Relaxed point defects in GeS (Pnma)

Each is one defect in a periodic cell, named by the atoms that it adds and removes. Nearby atoms may have rearranged, and its site needn't be the most stable one. Unless it was free, the lattice is the bulk crystal's, which may come from another functional.

Sb in place of one S atom (Ge24S23Sb, charge +1), relaxed in r2SCAN+rVV10:
48
Lattice="0 -3.6045 -8.8481 0 -10.8135 0 -10.5729 0 -4.424" pbc="T T T"
S -9.026 -8.064 -11.269
S -8.927 -11.675 -11.187
S -9.064 -4.522 -11.217
Ge -6.583 -11.539 -10.59
Ge -6.689 -7.981 -10.628
Ge -6.9 -4.467 -10.376
S -6.9 -9.755 -9.055
S -7.07 -6.306 -8.944
S -3.594 -11.747 -8.756
S -3.615 -8.125 -8.804
S -3.61 -4.534 -8.8
Sb -6.944 -2.426 -8.575
Ge -9.181 -9.965 -8.391
Ge -9.389 -6.429 -8.2
Ge -9.824 -2.956 -8.107
Ge -3.946 -9.922 -7.221
Ge -3.981 -6.338 -7.214
Ge -3.925 -2.758 -7.19
S -8.567 -11.857 -6.966
S -8.901 -8.238 -6.684
S -9.022 -4.619 -6.616
S -1.587 -2.728 -6.551
S -1.622 -9.93 -6.549
S -1.654 -6.308 -6.533
Ge -6.525 -4.46 -6.099
Ge -6.552 -8.099 -6.034
Ge -6.189 -11.635 -5.833
Ge -1.317 -11.716 -4.979
Ge -1.357 -4.524 -4.976
Ge -1.299 -8.124 -4.95
S -6.981 -6.279 -4.542
S -6.864 -2.697 -4.47
S -3.671 -11.733 -4.361
S -6.825 -9.856 -4.333
S -3.641 -8.112 -4.348
S -3.662 -4.515 -4.329
Ge -9.313 -6.311 -3.972
Ge -9.259 -2.691 -4.037
Ge -9.203 -9.871 -3.94
Ge -3.997 -2.711 -2.755
Ge -4.005 -9.904 -2.749
Ge -3.983 -6.338 -2.741
S -1.635 -9.918 -2.164
S -1.6 -2.704 -2.175
S -1.62 -6.321 -2.119
Ge -1.259 -8.131 -0.554
Ge -1.285 -0.868 -0.573
Ge -1.271 -4.523 -0.542

Sb in place of one S atom (Ge24S23Sb, atomic moments summing to 0.6 μB), relaxed in r2SCAN+rVV10:
48
Lattice="0 -3.6045 -8.8481 0 -10.8135 0 -10.5729 0 -4.424" pbc="T T T"
S -8.853 -11.674 -11.161
S -8.913 -8.098 -11.204
S -8.85 -4.516 -11.184
Ge -6.53 -11.499 -10.526
Ge -6.515 -4.641 -10.538
Ge -6.607 -8.075 -10.426
Ge -1.289 -8.128 -9.359
Ge -1.298 -4.507 -9.373
S -6.99 -9.828 -8.863
S -6.997 -6.322 -8.873
S -3.615 -11.744 -8.766
Sb -6.901 -2.669 -8.792
S -3.635 -8.152 -8.743
S -3.623 -4.549 -8.748
Ge -9.355 -9.903 -8.29
Ge -9.359 -6.307 -8.29
Ge -9.486 -2.682 -8.134
Ge -3.968 -9.961 -7.173
Ge -3.919 -2.74 -7.165
Ge -3.938 -6.353 -7.15
S -9.017 -8.108 -6.712
S -9.059 -4.531 -6.658
S -9.074 -11.65 -6.628
S -1.575 -6.32 -6.558
S -1.564 -2.703 -6.566
S -1.617 -9.933 -6.547
Ge -6.696 -11.694 -6.161
Ge -6.681 -4.458 -6.191
Ge -6.644 -8.082 -6.146
Ge -1.275 -11.726 -4.959
Ge -1.272 -8.12 -4.973
Ge -1.256 -4.495 -4.984
S -6.982 -6.276 -4.612
S -6.917 -2.69 -4.606
S -6.9 -9.873 -4.526
S -3.615 -11.756 -4.36
S -3.613 -8.126 -4.362
S -3.582 -4.533 -4.409
Ge -9.203 -9.893 -3.873
Ge -9.273 -6.314 -3.92
Ge -9.252 -2.7 -3.914
Ge -3.99 -9.944 -2.797
Ge -3.953 -6.318 -2.788
Ge -3.99 -2.76 -2.795
S -1.658 -9.929 -2.127
S -1.609 -6.315 -2.126
S -1.649 -2.726 -2.088
Ge -1.275 -8.12 -0.55

Sb in place of one S atom (Ge48S47Sb, charge -1), relaxed in r2SCAN+rVV10:
96
Lattice="-10.5729 0 8.8481 10.5729 0 8.8481 0 10.8135 8.8481" pbc="T T T"
S -1.586 0.91 2.258
Ge -1.302 2.703 3.858
Sb 3.847 0.899 4.508
Ge 1.284 4.523 4.982
Ge 1.204 0.905 5.093
Ge -4.018 0.906 6.04
S 1.577 6.325 6.564
S -1.658 0.906 6.69
S 1.505 2.759 6.655
S -1.633 4.516 6.673
Ge 3.877 2.717 7.156
Ge -1.338 2.716 8.276
Ge -1.33 6.335 8.261
S 3.656 0.906 8.74
S -6.89 0.904 8.808
S 3.651 4.536 8.812
S -3.706 2.721 8.893
S 6.922 2.7 8.876
S -3.692 6.339 8.858
Ge -9.248 0.905 9.424
Ge 1.29 0.904 9.38
Ge 1.294 4.526 9.408
Ge 1.27 8.115 9.409
Ge -3.995 0.909 10.492
Ge 6.619 0.911 10.468
Ge -4.003 4.531 10.484
Ge 6.604 4.491 10.461
Ge -3.969 8.137 10.468
S -8.953 2.727 10.997
S 1.596 2.697 10.984
S 1.574 6.314 11.028
S 1.616 9.894 10.998
S -1.614 0.906 11.069
S -1.601 4.525 11.075
S -1.602 8.123 11.084
Ge 3.961 2.687 11.614
Ge -6.577 2.869 11.556
Ge -6.636 6.343 11.631
Ge 3.937 6.279 11.632
Ge 3.996 9.757 11.552
Ge -1.283 2.71 12.668
Ge -1.306 6.321 12.675
Ge -1.299 9.927 12.703
S 3.652 0.902 13.217
S -3.647 2.74 13.242
S 3.659 4.47 13.216
S -6.914 4.58 13.232
S 3.657 8.043 13.23
S -6.916 8.151 13.213
S 6.885 2.704 13.3
S -3.678 6.323 13.293
S 6.892 6.303 13.3
S -3.687 9.924 13.296
Ge 1.291 4.488 13.832
Ge 1.284 8.099 13.833
Ge 1.267 0.905 13.855
Ge -4.123 0.908 14.776
Ge -3.964 4.503 14.88
Ge 6.582 4.509 14.896
Ge -3.995 8.116 14.89
Ge 6.603 8.123 14.886
S 1.594 2.702 15.446
S 1.578 6.296 15.415
S -1.584 0.909 15.482
S -1.6 4.502 15.489
S -1.635 8.116 15.518
S 8.969 8.127 15.494
S 1.515 9.866 15.499
Ge 3.966 2.711 16.049
Ge -6.625 6.306 16.038
Ge 3.949 6.317 16.033
Ge 3.889 9.906 16.007
Ge -6.611 9.91 16.051
Ge -1.282 2.678 17.069
Ge -1.331 6.299 17.102
Ge -1.345 9.912 17.128
Ge 9.284 9.952 17.071
S 3.648 4.526 17.612
S -6.931 8.095 17.616
S -3.693 6.29 17.703
S 3.651 8.083 17.656
S -3.71 9.906 17.742
S 6.917 9.929 17.732
Ge 1.273 4.505 18.257
Ge 1.293 8.094 18.25
Ge -4.005 8.094 19.333
S 1.594 9.921 19.828
S -1.604 4.505 19.934
S 1.577 6.309 19.873
S -1.602 8.103 19.92
Ge 3.959 9.934 20.457
Ge -1.311 6.31 21.52
Ge -1.289 9.915 21.515
S -3.65 9.887 22.096
Ge 1.289 8.133 22.676
S 1.59 9.92 24.292
